Relaxed point defects in ZrCaK2Te4 (P2/m)

Each is one defect in a periodic cell, named by the atoms that it adds and removes. Nearby atoms may have rearranged, and its site needn't be the most stable one. Unless it was free, the lattice is the bulk crystal's, which may come from another functional.

K in place of one Te atom (Ca6K13Te23Zr6, charge +2, atomic moments summing to 0.6 μB), loosely relaxed in r2SCAN+rVV10:
48
Lattice="5.1979 0 8.0986 10.2091 0 -7.9917 0 13.1051 0" pbc="T T T"
Zr 10.252 8.737 -7.889
K 12.608 8.737 -4.182
K 5.157 4.379 -3.976
K 5.159 13.091 -3.978
K 9.01 2.182 -3.864
K 8.95 6.574 -3.928
K 5.11 8.735 -3.935
K 8.95 10.898 -3.928
Te 14.084 6.841 -1.708
Te 14.087 10.63 -1.709
Te 6.705 2.182 -1.642
Te 10.149 4.394 -1.593
Te 2.399 8.736 -1.628
Te 10.078 8.736 -1.561
Te 10.147 13.076 -1.595
Te 2.329 0.076 -1.469
Te 14.314 2.182 -1.471
Te 2.325 4.286 -1.467
Te 6.545 6.533 -1.548
Te 6.545 10.937 -1.549
Zr 15.163 4.835 -0.235
Zr 15.17 12.631 -0.234
Ca 4.203 2.182 -0.118
Ca 11.587 2.183 0.069
Zr 7.779 4.398 0.109
Ca 3.864 6.577 0.078
Zr 7.668 8.736 0.062
Ca 3.866 10.892 0.078
Zr 7.779 13.076 0.11
Ca 11.514 6.591 0.156
Ca 11.517 10.883 0.155
K 0.977 2.183 1.388
Te 1.129 6.435 1.639
Te 1.129 11.036 1.64
Te 5.3 0.026 1.749
Te 13.194 0.052 1.749
Te 8.921 2.184 1.74
Te 5.298 4.338 1.748
Te 13.19 4.316 1.753
Te 8.866 6.54 1.764
Te 5.333 8.732 1.793
Te 13.005 8.737 1.83
Te 8.869 10.932 1.759
K 6.496 2.181 4.101
K 6.493 6.528 4.121
K 6.496 10.941 4.119
K 2.722 4.498 4.189
K 2.721 12.975 4.19

K in place of one Zr atom (Ca6K13Te24Zr5, charge -3), relaxed in r2SCAN+rVV10:
48
Lattice="5.1979 0 8.0986 10.2091 0 -7.9917 0 13.1051 0" pbc="T T T"
Zr 10.208 8.849 -7.99
K 8.979 2.15 -4.022
K 8.958 6.55 -3.987
K 8.981 10.949 -4.021
K 12.806 -0.001 -3.941
K 12.806 4.613 -3.943
Te 2.71 13.101 -1.847
Te 14.084 2.466 -1.702
Te 2.428 4.37 -1.705
Te 2.43 8.728 -1.706
Te 14.087 10.637 -1.705
Te 6.571 2.194 -1.593
Te 10.076 4.383 -1.609
Te 6.514 6.55 -1.616
Te 10.079 8.718 -1.608
Te 6.574 10.906 -1.595
Te 10.078 13.104 -1.607
Te 14.295 6.547 -1.466
K -0.001 -0.001 0.001
Ca 3.822 2.163 -0.007
Ca 3.816 6.549 0.023
Ca 3.825 10.936 -0.009
Ca 11.577 2.162 0.115
Zr 15.404 4.251 0.106
Zr 7.699 4.357 0.05
Ca 11.587 6.55 0.083
Zr 7.704 8.745 0.056
Ca 11.581 10.937 0.112
Zr 7.7 13.103 0.054
Te 1.109 6.549 1.573
Te 8.829 2.196 1.7
Te 5.325 4.383 1.714
Te 8.889 6.55 1.721
Te 5.326 8.717 1.713
Te 8.833 10.907 1.701
Te 5.321 13.101 1.715
Te 1.318 2.466 1.812
Te 12.975 4.37 1.811
Te 12.974 8.731 1.813
Te 1.319 10.637 1.81
Te 12.693 13.101 1.953
K 2.599 8.488 4.049
K 10.301 0 4.102
K 6.422 2.151 4.129
K 10.299 4.324 4.102
K 6.446 6.55 4.093
K 10.301 8.778 4.102
K 6.423 10.948 4.127

Ca in place of one Te atom (Ca7K12Te23Zr6, charge +2), relaxed in r2SCAN+rVV10:
48
Lattice="5.1979 0 8.0986 10.2091 0 -7.9917 0 13.1051 0" pbc="T T T"
Ca 10.291 2.208 -7.85
Te 8.19 0.139 -6.401
Te 8.198 4.245 -6.418
K 5.247 4.369 -3.97
K 5.235 13.102 -3.959
K 8.938 6.591 -3.914
K 5.121 8.731 -3.912
K 8.931 10.879 -3.919
K 9.174 2.187 -3.819
Te 13.857 2.105 -2.097
Te 13.999 6.849 -1.815
Te 14.003 10.626 -1.807
Te 6.677 2.184 -1.601
Te 10.117 4.443 -1.569
Te 2.426 8.723 -1.62
Te 10.07 8.739 -1.551
Te 10.107 13.022 -1.571
Te 6.548 6.537 -1.515
Te 6.544 10.926 -1.519
Te 2.216 0.153 -1.208
Te 2.205 4.225 -1.204
Ca 11.578 2.177 -0.06
Zr 15.329 12.068 0.026
Ca 4.219 2.184 0.108
Zr 7.8 4.397 0.144
Zr 15.352 5.463 0.052
Ca 11.53 6.591 0.129
Zr 7.71 8.735 0.101
Zr 15.359 8.734 0.081
Ca 3.915 10.854 0.146
Ca 11.527 10.884 0.136
Zr 7.796 13.073 0.144
Ca 3.924 6.612 0.159
Te 8.982 2.182 1.77
Te 5.381 4.388 1.805
Te 8.917 6.538 1.801
Te 12.982 8.733 1.824
Te 1.251 10.666 1.828
Te 8.917 10.933 1.801
Te 5.376 13.076 1.801
Te 1.28 6.825 1.869
Te 5.41 8.74 1.86
K 2.562 12.883 3.934
K 2.597 4.544 3.982
K 2.569 8.757 3.974
K 6.49 2.178 4.146
K 6.53 6.489 4.192
K 6.536 10.98 4.197

Ca in place of one Te atom (Ca7K12Te23Zr6, charge +4), loosely relaxed in r2SCAN+rVV10:
48
Lattice="5.1979 0 8.0986 10.2091 0 -7.9917 0 13.1051 0" pbc="T T T"
Zr 10.16 0.009 -7.838
K 8.987 2.231 -3.988
K 5.193 13.073 -4.01
K 12.771 4.324 -3.867
K 8.93 6.533 -3.881
K 12.751 8.792 -3.854
K 8.901 10.857 -3.945
Te 10.601 13.081 -1.885
Te 6.581 2.045 -1.564
Te 14.324 2.131 -1.523
Te 10.06 4.316 -1.531
Te 6.471 6.528 -1.471
Te 14.068 6.574 -1.489
Te 10.021 8.76 -1.533
Te 14.346 10.99 -1.527
Te 6.5 11.113 -1.373
Te 2.763 0.005 -1.287
Zr 8.415 13.055 -0.389
Ca 3.471 2.753 -0.334
Ca 3.563 10.441 -0.177
Zr 7.748 4.374 0.049
Ca 11.673 2.209 0.138
Zr 15.283 4.452 0.136
Zr 7.739 8.688 0.112
Ca 11.692 10.856 0.128
Ca 3.81 6.565 0.186
Ca 11.462 6.552 0.18
Zr 15.32 8.69 0.152
Ca 5.377 0.349 0.679
Te 8.774 1.946 1.63
Te 1.175 2.267 1.647
Te 1.121 6.548 1.724
Te 1.152 10.878 1.695
Te 8.854 11.067 1.651
Te 5.297 3.829 1.768
Te 12.96 4.39 1.84
Te 8.715 6.508 1.797
Te 12.973 8.697 1.848
Te 5.306 9.028 1.802
Te 13.043 13.1 1.855
K 2.796 0.017 3.884
K 6.028 6.514 3.853
K 10.267 4.374 4.106
K 10.252 8.709 4.13
K 6.683 10.963 4.293
K 6.7 2.125 4.355
Te 7.365 4.745 6.252
Te 7.41 8.464 6.308

Ca in place of one Te atom (Ca7K12Te23Zr6, charge +3, atomic moments summing to 0.6 μB), loosely relaxed in r2SCAN+rVV10:
48
Lattice="5.1979 0 8.0986 10.2091 0 -7.9917 0 13.1051 0" pbc="T T T"
Zr 10.21 8.776 -7.939
Ca 10.508 2.299 -7.492
K 12.658 8.966 -4.149
K 5.227 4.359 -3.977
K 8.962 6.539 -3.89
K 5.126 8.712 -3.908
K 8.897 10.86 -3.949
K 5.193 13.095 -3.937
K 9.09 2.165 -3.797
Te 14.087 1.734 -1.833
Te 14.012 6.945 -1.84
Te 14.009 10.571 -1.764
Te 6.679 2.177 -1.585
Te 10.175 4.378 -1.567
Te 2.412 8.667 -1.6
Te 10.064 8.746 -1.568
Te 10.105 12.991 -1.58
Te 6.565 6.515 -1.52
Te 6.535 10.911 -1.528
Te 2.296 0.16 -1.32
Te 2.153 4.228 -1.184
Zr 15.095 12.519 -0.361
Ca 11.569 2.106 -0.014
Ca 4.23 2.155 0.095
Zr 7.812 4.385 0.145
Ca 11.516 6.594 0.089
Zr 7.699 8.733 0.098
Ca 3.884 10.87 0.109
Zr 7.78 13.044 0.138
Ca 3.954 6.597 0.176
Ca 11.492 10.855 0.182
Te 13.456 4.251 1.609
Te 1.059 10.989 1.558
Te 13.316 0.127 1.732
Te 8.977 2.164 1.759
Te 5.376 4.355 1.816
Te 8.922 6.531 1.786
Te 13.003 8.67 1.82
Te 5.383 8.762 1.845
Te 8.896 10.916 1.811
Te 5.363 13.055 1.818
Te 1.31 6.782 1.911
K 2.537 12.841 3.924
K 6.535 2.159 4.126
K 6.521 6.512 4.146
K 2.75 4.41 4.198
K 6.553 10.949 4.202
Zr 5.159 5.543 8.018

Ca in place of one K atom (Ca7K11Te24Zr6, charge +1), relaxed in r2SCAN+rVV10:
48
Lattice="5.1979 0 8.0986 10.2091 0 -7.9917 0 13.1051 0" pbc="T T T"
Zr 10.218 8.74 -7.943
Te 11.347 2.18 -6.21
Ca 8.956 2.18 -3.973
K 8.954 6.628 -3.975
K 8.954 10.837 -3.974
Te 10.081 0.06 -1.752
Te 10.082 4.299 -1.751
Te 6.564 2.182 -1.736
Te 2.358 8.735 -1.678
Te 2.376 0.009 -1.625
Te 2.377 4.35 -1.626
Te 6.525 6.563 -1.636
Te 10.132 8.734 -1.586
Te 6.526 10.907 -1.635
Te 14.259 2.178 -1.495
Te 14.251 6.508 -1.496
Te 14.251 10.958 -1.496
Ca 3.851 2.181 0.024
Zr 0.02 4.38 0.029
Zr 7.681 4.379 0.013
Ca 3.851 6.576 0.023
Zr 7.696 8.738 -0.002
Ca 3.852 10.892 0.023
Zr 0.02 13.1 0.031
Zr 7.682 13.099 0.014
Ca 11.555 2.179 0.076
Ca 11.554 6.49 0.075
Ca 11.556 10.976 0.075
Te 8.85 2.183 1.645
Te 8.86 6.511 1.65
Te 8.859 10.96 1.648
Te 5.328 0.009 1.671
Te 5.327 4.353 1.671
Te 1.177 6.561 1.682
Te 5.346 8.736 1.723
Te 12.978 8.734 1.736
Te 1.177 10.904 1.682
Te 13.029 0.06 1.904
Te 13.028 4.3 1.902
K 6.45 2.181 4.071
K 2.66 4.38 4.052
K 10.241 4.382 4.091
K 6.45 6.524 4.072
K 2.638 8.733 4.087
K 10.265 8.734 4.057
K 6.451 10.944 4.071
K 2.659 13.085 4.052
K 10.241 13.088 4.091

Zr in place of one Te atom (Ca6K12Te23Zr7, charge +2), relaxed in r2SCAN+rVV10:
48
Lattice="5.1979 0 8.0986 10.2091 0 -7.9917 0 13.1051 0" pbc="T T T"
Te 8.232 0.284 -6.435
Te 8.227 4.089 -6.438
K 5.271 0.014 -3.984
K 5.265 4.353 -3.98
K 8.941 6.564 -3.941
K 5.139 8.737 -3.914
K 12.793 8.73 -3.943
K 8.947 10.91 -3.936
K 9.225 2.187 -3.793
Te 13.79 2.204 -2.14
Te 14.044 6.795 -1.775
Te 14.05 10.681 -1.772
Te 6.678 2.182 -1.592
Te 10.132 4.453 -1.558
Te 2.464 8.732 -1.635
Te 10.059 8.735 -1.561
Te 10.134 13.024 -1.557
Te 6.546 6.529 -1.519
Te 6.547 10.944 -1.519
Te 2.134 0.287 -1.174
Te 2.139 4.07 -1.193
Ca 11.487 2.187 -0.005
Zr 15.325 2.176 0.031
Ca 4.215 2.184 0.144
Zr 7.787 4.415 0.137
Zr 15.368 5.347 0.098
Ca 3.895 6.602 0.141
Ca 11.56 6.609 0.124
Zr 7.717 8.737 0.115
Zr 15.38 8.729 0.082
Ca 3.895 10.862 0.142
Ca 11.56 10.864 0.12
Zr 15.37 12.11 0.117
Zr 7.787 13.062 0.138
Te 8.948 2.185 1.786
Te 5.377 4.404 1.812
Te 8.927 6.537 1.797
Te 5.41 8.734 1.844
Te 12.986 8.739 1.844
Te 8.929 10.936 1.795
Te 5.376 13.064 1.811
Te 1.286 6.828 1.857
Te 1.29 10.624 1.865
K 2.558 4.624 3.92
K 2.56 12.856 3.929
K 6.491 2.174 4.109
K 6.54 6.493 4.21
K 6.542 10.975 4.209

Zr in place of one Te atom (Ca6K12Te23Zr7, charge +4), loosely relaxed in r2SCAN+rVV10:
48
Lattice="5.1979 0 8.0986 10.2091 0 -7.9917 0 13.1051 0" pbc="T T T"
Te 8.224 0.316 -6.333
K 5.26 0.025 -3.969
K 5.248 4.343 -3.992
K 12.739 8.772 -4.013
K 8.901 6.535 -3.935
K 5.141 8.731 -3.918
K 8.891 10.893 -3.943
K 9.202 2.224 -3.751
Te 13.834 1.855 -2.076
Te 14.091 6.789 -1.77
Te 14.035 10.696 -1.801
Te 6.678 2.194 -1.583
Te 10.172 4.447 -1.556
Te 2.419 8.724 -1.602
Te 10.053 8.732 -1.602
Te 10.123 12.999 -1.584
Te 6.552 6.519 -1.519
Te 6.539 10.934 -1.524
Te 2.138 4.064 -1.188
Te 2.179 0.358 -1.066
Ca 11.438 2.143 -0.007
Zr 15.352 8.801 0.036
Zr 15.234 12.375 -0.024
Zr 15.334 2.234 0.077
Zr 7.799 4.411 0.137
Zr 15.37 5.273 0.088
Ca 11.522 6.619 0.096
Zr 7.719 8.737 0.113
Ca 3.929 10.855 0.14
Ca 11.485 10.851 0.115
Zr 7.774 13.063 0.127
Ca 4.279 2.225 0.208
Ca 3.947 6.602 0.156
Te 13.415 4.074 1.627
Te 1.143 10.684 1.676
Te 8.936 2.177 1.782
Te 8.938 6.546 1.783
Te 1.237 6.811 1.808
Te 13.022 8.726 1.778
Te 8.917 10.93 1.796
Te 5.37 13.045 1.827
Te 5.399 4.436 1.86
Te 5.398 8.741 1.86
K 2.439 12.865 3.742
K 2.611 4.496 3.994
K 6.515 2.145 4.115
K 6.6 6.509 4.193
K 6.574 10.989 4.203

Zr in place of one Te atom (Ca6K12Te23Zr7, charge +3, atomic moments summing to 0.6 μB), relaxed in r2SCAN+rVV10:
48
Lattice="5.1979 0 8.0986 10.2091 0 -7.9917 0 13.1051 0" pbc="T T T"
Te 8.227 4.068 -6.434
K 5.252 0.02 -3.983
K 5.255 4.348 -3.985
K 12.777 8.741 -3.973
K 8.904 6.559 -3.939
K 5.129 8.733 -3.919
K 8.905 10.91 -3.944
K 9.211 2.179 -3.779
Te 13.797 2.176 -2.135
Te 14.05 6.775 -1.773
Te 14.061 10.69 -1.768
Te 6.674 2.181 -1.592
Te 10.13 4.458 -1.572
Te 2.436 8.727 -1.617
Te 10.055 8.736 -1.586
Te 10.131 13.009 -1.57
Te 6.539 6.53 -1.521
Te 6.54 10.941 -1.525
Te 2.149 0.306 -1.175
Te 2.145 4.055 -1.165
Ca 11.456 2.183 -0.024
Zr 15.322 2.185 0.036
Zr 7.782 4.41 0.13
Zr 15.348 5.277 0.08
Ca 3.914 6.604 0.145
Ca 11.523 6.61 0.111
Zr 7.714 8.736 0.108
Zr 15.365 8.73 0.067
Ca 3.911 10.864 0.136
Ca 11.527 10.859 0.113
Zr 15.345 12.207 0.078
Zr 7.782 13.061 0.13
Ca 4.243 2.179 0.174
Te 13.414 0.296 1.665
Te 8.94 2.184 1.776
Te 5.377 4.416 1.82
Te 8.919 6.54 1.791
Te 1.241 6.813 1.82
Te 5.399 8.739 1.847
Te 12.995 8.731 1.811
Te 1.237 10.658 1.807
Te 8.924 10.931 1.789
Te 5.377 13.048 1.822
K 2.543 4.602 3.904
K 2.545 12.857 3.903
K 6.496 2.181 4.098
K 6.55 6.495 4.199
K 6.561 10.974 4.202

Zr in place of one K atom (Ca6K11Te24Zr7, charge +3), relaxed in r2SCAN+rVV10:
48
Lattice="5.1979 0 8.0986 10.2091 0 -7.9917 0 13.1051 0" pbc="T T T"
Zr 10.263 4.4 -7.894
Zr 10.255 8.734 -7.881
Zr 10.27 13.073 -7.892
Te 7.877 0.195 -5.966
Te 11.263 2.177 -5.991
Te 7.879 4.171 -5.969
Zr 8.965 2.172 -3.967
K 8.958 6.695 -3.973
K 8.95 10.766 -3.977
Te 10.035 0.192 -1.988
Te 6.65 2.183 -1.956
Te 10.034 4.167 -1.983
Te 6.499 6.571 -1.691
Te 2.312 8.734 -1.687
Te 6.496 10.909 -1.691
Te 2.355 0.026 -1.563
Te 2.353 4.337 -1.564
Te 10.169 8.737 -1.563
Te 14.29 2.177 -1.375
Te 14.262 6.465 -1.41
Te 14.268 10.997 -1.409
Zr 7.637 4.398 -0.056
Zr 7.661 8.74 -0.064
Zr 7.635 13.077 -0.051
Ca 3.845 2.184 0.026
Ca 3.851 6.61 0.021
Ca 3.851 10.858 0.024
Ca 11.559 2.183 0.075
Ca 11.55 6.478 0.077
Ca 11.563 10.984 0.079
Te 8.825 2.186 1.522
Te 5.346 0.029 1.612
Te 5.348 4.338 1.61
Te 8.842 6.471 1.56
Te 8.848 11.006 1.559
Te 1.207 6.562 1.737
Te 5.391 8.736 1.732
Te 12.943 8.728 1.714
Te 1.204 10.898 1.737
K 10.2 8.734 4
K 6.453 2.182 4.072
K 2.759 4.393 4.08
K 10.145 4.401 4.063
K 6.448 6.493 4.072
K 2.701 8.733 4.142
K 6.451 10.977 4.071
K 2.76 13.069 4.081
K 10.14 13.076 4.064

Zr in place of one K atom (Ca6K11Te24Zr7, charge +2, atomic moments summing to 0.7 μB), relaxed in r2SCAN+rVV10:
48
Lattice="5.1979 0 8.0986 10.2091 0 -7.9917 0 13.1051 0" pbc="T T T"
Zr 10.249 4.394 -7.886
Zr 10.245 8.743 -7.888
Zr 10.268 13.098 -7.885
Te 11.268 2.184 -6.052
Te 7.87 4.206 -6.066
Te 7.87 0.18 -6.012
Zr 8.959 2.178 -3.969
K 8.95 6.661 -3.984
K 8.959 10.8 -3.965
Te 10.043 0.154 -1.886
Te 6.641 2.18 -1.894
Te 10.043 4.181 -1.934
Te 6.497 6.571 -1.688
Te 2.324 8.739 -1.68
Te 6.494 10.903 -1.689
Te 2.36 0.025 -1.575
Te 2.36 4.34 -1.583
Te 10.167 8.727 -1.567
Te 14.29 2.178 -1.394
Te 14.27 6.486 -1.435
Te 14.267 10.991 -1.414
Zr 7.643 4.372 -0.061
Zr 7.669 8.728 -0.056
Zr 7.66 13.08 -0.064
Ca 3.849 2.183 0.025
Ca 3.848 6.595 0.017
Ca 3.855 10.875 0.028
Ca 11.557 2.18 0.075
Ca 11.563 6.455 0.078
Ca 11.548 11.011 0.075
Te 8.822 2.186 1.545
Te 5.343 0.023 1.628
Te 5.343 4.341 1.622
Te 8.843 6.478 1.567
Te 8.84 10.983 1.587
Te 1.21 6.567 1.736
Te 5.378 8.731 1.724
Te 12.942 8.739 1.718
Te 1.206 10.896 1.735
K 10.19 4.379 4.049
K 10.202 8.736 4.002
K 6.451 2.182 4.071
K 2.741 4.38 4.079
K 6.457 6.497 4.071
K 2.699 8.734 4.14
K 6.442 10.975 4.071
K 2.712 13.091 4.094
K 10.16 13.088 4.064

Zr in place of one Ca atom (Ca5K12Te24Zr7, charge +2), relaxed in r2SCAN+rVV10:
48
Lattice="5.1979 0 8.0986 10.2091 0 -7.9917 0 13.1051 0" pbc="T T T"
K 8.955 2.185 -3.97
K 8.956 6.589 -3.971
K 8.956 10.881 -3.972
K 12.783 4.377 -3.904
K 12.821 8.737 -3.915
K 12.784 13.095 -3.906
Te 2.37 8.736 -1.711
Te 10.061 0.016 -1.63
Te 2.519 0.116 -1.589
Te 6.387 2.183 -1.567
Te 2.517 4.252 -1.588
Te 10.061 4.352 -1.629
Te 6.529 6.55 -1.606
Te 10.099 8.736 -1.588
Te 6.529 10.928 -1.605
Te 14.28 2.185 -1.531
Te 14.279 6.517 -1.542
Te 14.282 10.952 -1.541
Zr 3.847 2.183 0.025
Zr 7.748 4.401 0.027
Ca 3.852 6.602 0.025
Zr 0.033 8.739 0.033
Zr 7.673 8.743 0.019
Ca 3.852 10.871 0.023
Zr 7.749 13.081 0.03
Ca 11.555 2.184 0.077
Zr 15.359 4.404 0.127
Ca 11.554 6.546 0.079
Ca 11.556 10.927 0.078
Zr 15.359 13.08 0.124
Te 5.186 0.114 1.638
Te 1.314 2.185 1.618
Te 5.183 4.251 1.636
Te 8.833 2.184 1.684
Te 1.176 6.546 1.656
Te 8.829 6.519 1.698
Te 13.013 8.736 1.743
Te 1.176 10.925 1.654
Te 8.83 10.957 1.698
Te 13.051 0.018 1.786
Te 13.049 4.35 1.785
Te 5.331 8.738 1.758
K 6.451 2.182 4.072
K 10.325 4.378 4.061
K 6.448 6.459 4.071
K 10.287 8.736 4.072
K 6.45 11.013 4.074
K 10.328 13.097 4.06

Ca in place of one Zr atom (Ca13K24Te48Zr11, charge -2), relaxed in r2SCAN+rVV10:
96
Lattice="10.2091 -8.7367 -7.9917 10.2091 8.7367 -7.9917 2.6924 0 16.1437" pbc="T T T"
Te 12.618 -4.332 -9.679
Te 12.604 0 -9.672
Te 12.617 4.332 -9.677
Te 16.759 -2.184 -9.577
Te 20.305 0 -9.602
Te 16.758 2.184 -9.576
Zr 10.21 -4.418 -7.992
Ca 14.051 -2.176 -7.963
Zr 10.209 0 -7.992
Ca 14.051 2.176 -7.962
Zr 10.209 4.419 -7.991
Zr 17.925 0 -7.929
Te 11.462 -6.36 -6.261
Te 15.54 -4.363 -6.271
Te 19.097 -2.179 -6.272
Te 11.387 -2.146 -6.344
Te 15.53 0 -6.261
Te 11.387 2.147 -6.344
Te 19.097 2.179 -6.272
Te 15.54 4.363 -6.271
Te 11.462 6.36 -6.26
K 8.952 -6.558 -4
K 5.105 -4.368 -3.996
K 8.992 -2.183 -3.976
K 5.169 0 -4.036
K 12.802 0 -3.953
K 8.992 2.182 -3.976
K 5.105 4.368 -3.996
K 8.952 6.558 -4
K 12.831 -4.296 -3.922
K 16.667 -2.183 -3.913
K 16.666 2.182 -3.913
K 12.831 4.296 -3.922
K 20.55 0 -3.825
Te 2.612 0 -1.8
Te 10.104 -4.375 -1.608
Te 6.573 -2.192 -1.599
Te 10.11 0 -1.609
Te 17.782 0 -1.553
Te 6.574 2.192 -1.599
Te 10.103 4.375 -1.608
Te 14.236 -2.171 -1.549
Te 14.236 2.17 -1.549
Ca 3.839 -2.182 -0.016
Ca 0 0 0
Zr 7.693 0 0.048
Ca 3.839 2.183 -0.016
Ca 11.555 -6.553 0.08
Zr 7.703 -4.368 0.061
Zr 15.407 -4.368 0.1
Ca 11.555 -2.186 0.08
Zr 15.417 0 0.112
Ca 11.555 2.186 0.08
Zr 7.703 4.369 0.061
Zr 15.407 4.368 0.1
Ca 11.555 6.553 0.08
Ca 19.271 -2.183 0.177
Ca 19.271 2.182 0.176
Te 8.875 -2.17 1.709
Te 5.328 0 1.713
Te 8.874 2.171 1.709
Te 13.007 -4.375 1.769
Te 16.537 -2.192 1.76
Te 13 0 1.77
Te 16.537 2.192 1.76
Te 13.006 4.375 1.768
Te 20.499 0 1.96
K 2.561 0.001 3.985
K 10.279 -4.296 4.082
K 6.444 -2.182 4.074
K 14.118 -2.182 4.136
K 10.308 0.001 4.114
K 6.444 2.183 4.073
K 14.118 2.183 4.136
K 10.279 4.296 4.082
K 14.158 -6.558 4.16
K 17.942 0 4.196
K 14.158 6.558 4.16
Te 11.648 -6.36 6.42
Te 7.57 -4.363 6.432
Te 4.013 -2.179 6.432
Te 7.58 0 6.422
Te 4.013 2.18 6.432
Te 7.57 4.363 6.432
Te 11.648 6.36 6.421
Te 11.724 -2.146 6.504
Te 11.724 2.147 6.505
Ca 9.06 -2.176 8.122
Zr 5.185 0 8.089
Ca 9.059 2.176 8.123
Te 6.352 -2.184 9.737
Te 6.352 2.184 9.737
Te 10.494 -4.333 9.837
Te 2.805 0 9.762
Te 10.506 0 9.832
Te 10.493 4.333 9.839
